Relaxed structures: F-43m YNiSb(100) on P-3m1 HfSe2(0001)

6 cells of YNiSb(100) on 10 of HfSe2(0001), with [010] along [1-100]; the film is strained by +3.0% and −0.9% in the plane and −0.3% along its normal. The learned potential PET-MAD placed the film on the substrate, for up to three pairs of terminations. DFT then relaxed up to 6 Å on each side of the interface, with the rest of the substrate held and the rest of the film rigid, and the same atoms of each slab alone.

The interface (40 Hf, 42 Ni, 42 Sb, 80 Se and 42 Y atoms), relaxed in r2SCAN+rVV10:
246
Lattice="0 6.5034 0 -18.7739 0 0 0 0 60.48" pbc="T T F"
Se -16.899 1.083 7.875
Se -13.144 1.083 7.875
Se -9.389 1.083 7.875
Se -5.635 1.083 7.875
Se -1.88 1.083 7.875
Se -15.022 4.334 7.875
Se -11.267 4.334 7.875
Se -7.512 4.334 7.875
Se -3.757 4.334 7.875
Se -0.003 4.334 7.875
Hf -16.901 3.245 9.43
Hf -13.146 3.245 9.43
Hf -9.391 3.245 9.43
Hf -5.636 3.245 9.43
Hf -1.881 3.245 9.43
Hf -15.023 6.497 9.43
Hf -11.268 6.497 9.43
Hf -7.514 6.497 9.43
Hf -3.759 6.497 9.43
Hf -0.004 6.497 9.43
Se -15.021 2.17 10.98
Se -11.266 2.17 10.98
Se -7.511 2.17 10.98
Se -3.756 2.17 10.98
Se -0.002 2.17 10.98
Se -16.898 5.422 10.98
Se -13.143 5.422 10.98
Se -9.389 5.422 10.98
Se -5.634 5.422 10.98
Se -1.879 5.422 10.98
Se -16.896 1.084 14.087
Se -13.142 1.084 14.087
Se -9.387 1.084 14.087
Se -5.632 1.084 14.087
Se -1.877 1.084 14.087
Se -15.019 4.336 14.087
Se -11.264 4.336 14.087
Se -7.51 4.336 14.087
Se -3.755 4.336 14.087
Se 0 4.336 14.087
Hf -15.019 0 15.642
Hf -11.264 0 15.642
Hf -7.51 0 15.642
Hf -3.755 0 15.642
Hf 0 0 15.642
Hf -16.896 3.252 15.642
Hf -13.142 3.252 15.642
Hf -9.387 3.252 15.642
Hf -5.632 3.252 15.642
Hf -1.877 3.252 15.642
Se -15.019 2.168 17.197
Se -11.264 2.168 17.197
Se -7.51 2.168 17.197
Se -3.755 2.168 17.197
Se 0 2.168 17.197
Se -16.896 5.419 17.197
Se -13.142 5.419 17.197
Se -9.387 5.419 17.197
Se -5.632 5.419 17.197
Se -1.877 5.419 17.197
Se -16.896 1.084 20.277
Se -13.142 1.084 20.277
Se -9.387 1.084 20.277
Se -5.632 1.084 20.277
Se -1.877 1.084 20.277
Se -15.019 4.336 20.277
Se -11.264 4.336 20.277
Se -7.51 4.336 20.277
Se -3.755 4.336 20.277
Se 0 4.336 20.277
Hf -15.019 0 21.832
Hf -11.264 0 21.832
Hf -7.51 0 21.832
Hf -3.755 0 21.832
Hf 0 0 21.832
Hf -16.896 3.252 21.832
Hf -13.142 3.252 21.832
Hf -9.387 3.252 21.832
Hf -5.632 3.252 21.832
Hf -1.877 3.252 21.832
Se -15.019 2.168 23.387
Se -11.264 2.168 23.387
Se -7.51 2.168 23.387
Se -3.755 2.168 23.387
Se 0 2.168 23.387
Se -16.896 5.419 23.387
Se -13.142 5.419 23.387
Se -9.387 5.419 23.387
Se -5.632 5.419 23.387
Se -1.877 5.419 23.387
Se -9.358 1.02 26.362
Se -5.651 1.095 26.447
Se -1.932 1.079 26.352
Se -11.324 4.267 26.363
Se -3.84 4.316 26.403
Se -13.28 0.974 26.528
Se -18.761 4.285 26.453
Se -7.464 4.314 26.462
Se -16.843 0.996 26.606
Se -15.089 4.284 26.629
Hf -0.14 -0.001 27.924
Hf -9.394 3.187 27.867
Hf -1.965 3.259 27.914
Hf -11.257 6.47 27.895
Hf -3.773 6.502 27.947
Hf -13.103 3.171 27.975
Hf -5.612 3.216 28.049
Hf -7.483 6.489 27.968
Hf -17.013 3.153 28.074
Hf -15.028 6.373 28.284
Se -9.397 5.34 29.449
Se -11.213 2.134 29.461
Se -1.949 5.415 29.502
Se -7.572 2.129 29.608
Se -3.721 2.143 29.629
Se -0.177 2.11 29.585
Se -12.978 5.302 29.62
Se -17.121 5.325 29.676
Se -5.615 5.419 29.667
Se -15.067 2.103 29.774
Ni -3.537 0.006 31.025
Ni -15.916 0.196 31.165
Ni -9.796 6.431 31.409
Y -1.807 1.776 32.374
Y -5.195 4.733 32.539
Y -11.474 4.77 32.523
Y -8.068 1.736 32.559
Y -14.335 1.839 32.627
Y -17.655 4.83 32.554
Sb -2.021 4.948 32.736
Sb -14.549 5.04 32.742
Sb -11.243 1.534 32.791
Sb -4.994 1.495 32.751
Sb -17.486 1.582 32.76
Sb -8.241 4.911 32.795
Ni -0.402 0.02 34.175
Ni -9.764 3.241 34.232
Ni -3.481 3.218 34.172
Ni -12.889 6.502 34.245
Ni -6.611 6.482 34.244
Ni -16.044 3.301 34.254
Sb -1.927 1.638 35.732
Y -17.587 1.623 35.829
Sb -14.448 1.649 35.802
Sb -8.182 1.625 35.781
Y -5.051 1.615 35.832
Sb -17.611 4.876 35.781
Y -14.47 4.896 35.834
Sb -11.342 4.863 35.77
Sb -5.081 4.852 35.774
Y -1.958 4.885 35.826
Y -11.32 1.621 35.853
Y -8.211 4.875 35.851
Ni -16.025 -0.001 37.377
Ni -9.767 -0.001 37.377
Ni -3.509 -0.001 37.377
Ni -12.896 3.251 37.377
Ni -6.638 3.251 37.377
Ni -0.38 3.251 37.377
Sb -17.59 1.625 38.95
Y -14.461 1.625 38.95
Sb -11.332 1.625 38.95
Y -8.203 1.625 38.95
Sb -5.074 1.625 38.95
Y -1.945 1.625 38.95
Y -17.59 4.877 38.95
Sb -14.461 4.877 38.95
Y -11.332 4.877 38.95
Sb -8.203 4.877 38.95
Y -5.074 4.877 38.95
Sb -1.945 4.877 38.95
Ni -12.896 -0.001 40.524
Ni -6.638 -0.001 40.524
Ni -0.38 -0.001 40.524
Ni -16.025 3.251 40.524
Ni -9.767 3.251 40.524
Ni -3.509 3.251 40.524
Y -17.59 1.625 42.097
Sb -14.461 1.625 42.097
Y -11.332 1.625 42.097
Sb -8.203 1.625 42.097
Y -5.074 1.625 42.097
Sb -1.945 1.625 42.097
Sb -17.59 4.877 42.097
Y -14.461 4.877 42.097
Sb -11.332 4.877 42.097
Y -8.203 4.877 42.097
Sb -5.074 4.877 42.097
Y -1.945 4.877 42.097
Ni -16.025 -0.001 43.671
Ni -9.767 -0.001 43.671
Ni -3.509 -0.001 43.671
Ni -12.896 3.251 43.671
Ni -6.638 3.251 43.671
Ni -0.38 3.251 43.671
Sb -17.59 1.625 45.245
Y -14.461 1.625 45.245
Sb -11.332 1.625 45.245
Y -8.203 1.625 45.245
Sb -5.074 1.625 45.245
Y -1.945 1.625 45.245
Y -17.59 4.877 45.245
Sb -14.461 4.877 45.245
Y -11.332 4.877 45.245
Sb -8.203 4.877 45.245
Y -5.074 4.877 45.245
Sb -1.945 4.877 45.245
Ni -12.896 -0.001 46.818
Ni -6.638 -0.001 46.818
Ni -0.38 -0.001 46.818
Ni -16.025 3.251 46.818
Ni -9.767 3.251 46.818
Ni -3.509 3.251 46.818
Y -17.597 1.622 48.378
Sb -14.47 1.632 48.374
Y -11.339 1.622 48.378
Sb -8.212 1.632 48.374
Y -5.081 1.622 48.378
Sb -1.954 1.632 48.374
Sb -17.585 4.872 48.375
Y -14.457 4.884 48.378
Sb -11.327 4.872 48.375
Y -8.199 4.884 48.378
Sb -5.069 4.872 48.375
Y -1.941 4.884 48.378
Ni -16.026 0 49.931
Ni -9.768 0 49.931
Ni -3.51 0 49.931
Ni -12.898 3.25 49.931
Ni -6.64 3.25 49.931
Ni -0.382 3.25 49.931
Sb -17.603 1.621 51.548
Sb -11.345 1.621 51.548
Sb -5.087 1.621 51.548
Y -14.524 1.698 51.49
Y -8.266 1.698 51.49
Y -2.008 1.698 51.49
Y -17.535 4.811 51.492
Y -11.277 4.811 51.492
Y -5.02 4.811 51.492
Sb -14.459 4.883 51.545
Sb -8.201 4.883 51.545
Sb -1.943 4.883 51.545
Ni -12.898 6.5 52.622
Ni -6.641 6.5 52.622
Ni -0.383 6.5 52.622

The strained slab of F-43m YNiSb(100) alone (42 Ni, 42 Sb and 42 Y atoms), relaxed in r2SCAN+rVV10:
126
Lattice="0 6.5034 0 -18.7739 0 0 0 0 34.56" pbc="T T F"
Ni -16.041 6.467 6.796
Ni -9.784 6.467 6.797
Ni -3.525 6.467 6.796
Sb -17.599 1.587 7.827
Sb -11.341 1.587 7.827
Sb -5.083 1.587 7.827
Sb -14.482 4.845 7.827
Sb -8.224 4.845 7.827
Sb -1.966 4.845 7.827
Y -14.412 1.671 7.876
Y -8.154 1.671 7.876
Y -1.896 1.671 7.876
Y -17.669 4.762 7.876
Y -11.411 4.762 7.876
Y -5.153 4.762 7.876
Ni -16.041 3.216 9.455
Ni -9.783 3.215 9.455
Ni -3.525 3.216 9.455
Ni -12.913 6.468 9.455
Ni -6.655 6.468 9.455
Ni -0.397 6.468 9.455
Y -17.598 1.581 10.991
Sb -14.469 1.595 10.993
Y -11.34 1.581 10.991
Sb -8.211 1.595 10.993
Y -5.082 1.581 10.991
Sb -1.953 1.595 10.993
Sb -17.614 4.835 10.993
Y -14.486 4.849 10.991
Sb -11.357 4.835 10.993
Y -8.228 4.849 10.991
Sb -5.099 4.835 10.993
Y -1.97 4.849 10.991
Ni -12.914 3.214 12.559
Ni -6.656 3.214 12.559
Ni -0.398 3.214 12.559
Ni -16.043 6.466 12.559
Ni -9.785 6.466 12.559
Ni -3.527 6.466 12.559
Sb -17.607 1.588 14.133
Y -14.478 1.588 14.133
Sb -11.349 1.588 14.133
Y -8.22 1.588 14.133
Sb -5.091 1.588 14.133
Y -1.962 1.588 14.133
Y -17.607 4.84 14.133
Sb -14.478 4.84 14.133
Y -11.349 4.84 14.133
Sb -8.22 4.84 14.133
Y -5.091 4.84 14.133
Sb -1.962 4.84 14.133
Ni -16.043 3.214 15.706
Ni -9.785 3.214 15.706
Ni -3.527 3.214 15.706
Ni -12.914 6.466 15.706
Ni -6.656 6.466 15.706
Ni -0.398 6.466 15.706
Y -17.607 1.588 17.28
Sb -14.478 1.588 17.28
Y -11.349 1.588 17.28
Sb -8.22 1.588 17.28
Y -5.091 1.588 17.28
Sb -1.962 1.588 17.28
Sb -17.607 4.84 17.28
Y -14.478 4.84 17.28
Sb -11.349 4.84 17.28
Y -8.22 4.84 17.28
Sb -5.091 4.84 17.28
Y -1.962 4.84 17.28
Ni -12.914 3.214 18.854
Ni -6.656 3.214 18.854
Ni -0.398 3.214 18.854
Ni -16.043 6.466 18.854
Ni -9.785 6.466 18.854
Ni -3.527 6.466 18.854
Sb -17.607 1.588 20.427
Y -14.478 1.588 20.427
Sb -11.349 1.588 20.427
Y -8.22 1.588 20.427
Sb -5.091 1.588 20.427
Y -1.962 1.588 20.427
Y -17.607 4.84 20.427
Sb -14.478 4.84 20.427
Y -11.349 4.84 20.427
Sb -8.22 4.84 20.427
Y -5.091 4.84 20.427
Sb -1.962 4.84 20.427
Ni -16.043 3.214 22.001
Ni -9.785 3.214 22.001
Ni -3.527 3.214 22.001
Ni -12.914 6.466 22.001
Ni -6.656 6.466 22.001
Ni -0.398 6.466 22.001
Y -17.615 1.585 23.561
Sb -14.488 1.595 23.557
Y -11.357 1.585 23.561
Sb -8.23 1.595 23.557
Y -5.099 1.585 23.561
Sb -1.972 1.595 23.557
Sb -17.603 4.835 23.558
Y -14.475 4.847 23.561
Sb -11.345 4.835 23.558
Y -8.217 4.847 23.561
Sb -5.087 4.835 23.558
Y -1.959 4.847 23.561
Ni -12.916 3.213 25.113
Ni -6.658 3.213 25.113
Ni -0.4 3.213 25.113
Ni -16.044 6.467 25.114
Ni -9.786 6.467 25.114
Ni -3.528 6.467 25.114
Sb -17.621 1.584 26.73
Sb -11.363 1.584 26.73
Sb -5.105 1.584 26.73
Y -14.542 1.661 26.673
Y -8.284 1.661 26.673
Y -2.026 1.661 26.673
Y -17.553 4.774 26.674
Sb -14.477 4.846 26.727
Y -11.295 4.774 26.674
Sb -8.219 4.846 26.727
Y -5.037 4.774 26.674
Sb -1.961 4.846 26.727
Ni -12.916 6.463 27.804
Ni -6.658 6.463 27.804
Ni -0.4 6.463 27.804
